Relaxed crystal structures

Nb2CoAl3 (P63/mmc), relaxed in r2SCAN:
{"group": "P6_3/mmc", "cell": {"a": 5.117, "c": 7.821}, "sites": [["Nb", "4f", "1/3", "2/3", 0.0695], ["Co", "2a", 0, 0, 0], ["Al", "6h", 0.833, 0.666, 0.25]]}

Nb4CoAl7 (P-3m1), relaxed in r2SCAN:
{"group": "P-3m1", "cell": {"a": 5.123, "c": 8.061}, "sites": [["Nb", "2d", "1/3", "2/3", 0.0718], ["Nb", "2d", "1/3", "2/3", 0.4355], ["Co", "1a", 0, 0, 0], ["Al", "1b", 0, 0, 0.5], ["Al", "6i", 0.8312, 0.1688, 0.2325]]}

V9CoAl2 (P-3c1), relaxed in r2SCAN:
{"group": "P-3c1", "cell": {"a": 6.707, "c": 8.129}, "sites": [["V", "6f", 0.2446, 0, 0.25], ["V", "12g", 0.9188, 0.3246, 0.5864], ["Co", "2b", 0, 0, 0], ["Al", "4d", "1/3", "2/3", 0.1647]]}

Nb2CoAl3 (R-3m), relaxed in r2SCAN:
{"group": "R-3m", "cell": {"a": 5.087, "c": 11.92}, "sites": [["Nb", "6c", 0, 0, 0.3775], ["Co", "3a", 0, 0, 0], ["Al", "9d", 0.5, 0, 0.5]]}

Nb2CoAl3 (P4/mmm), relaxed in r2SCAN:
{"group": "P4/mmm", "cell": {"a": 2.855, "c": 10.969}, "sites": [["Co", "1a", 0, 0, 0], ["Al", "2h", 0.5, 0.5, 0.1251], ["Nb", "2g", 0, 0, 0.3106], ["Al", "1d", 0.5, 0.5, 0.5]]}

Nb2CoAl3 (Cmcm), relaxed in r2SCAN:
{"group": "Cmcm", "cell": {"a": 5.088, "b": 8.471, "c": 8.261}, "sites": [["Nb", "8f", 0, 0.3408, 0.0648], ["Co", "4c", 0, 0.8414, 0.25], ["Al", "4a", 0, 0, 0], ["Al", "8g", 0.2411, 0.5966, 0.25]]}

Nb2CoAl3 (Pmna), relaxed in r2SCAN:
{"group": "Pmna", "cell": {"a": 5.07, "b": 4.953, "c": 7.079}, "sites": [["Nb", "4h", 0, 0.2537, 0.3806], ["Co", "2a", 0, 0, 0], ["Al", "2d", 0, 0.5, 0], ["Al", "4g", 0.25, 0.781, 0.25]]}
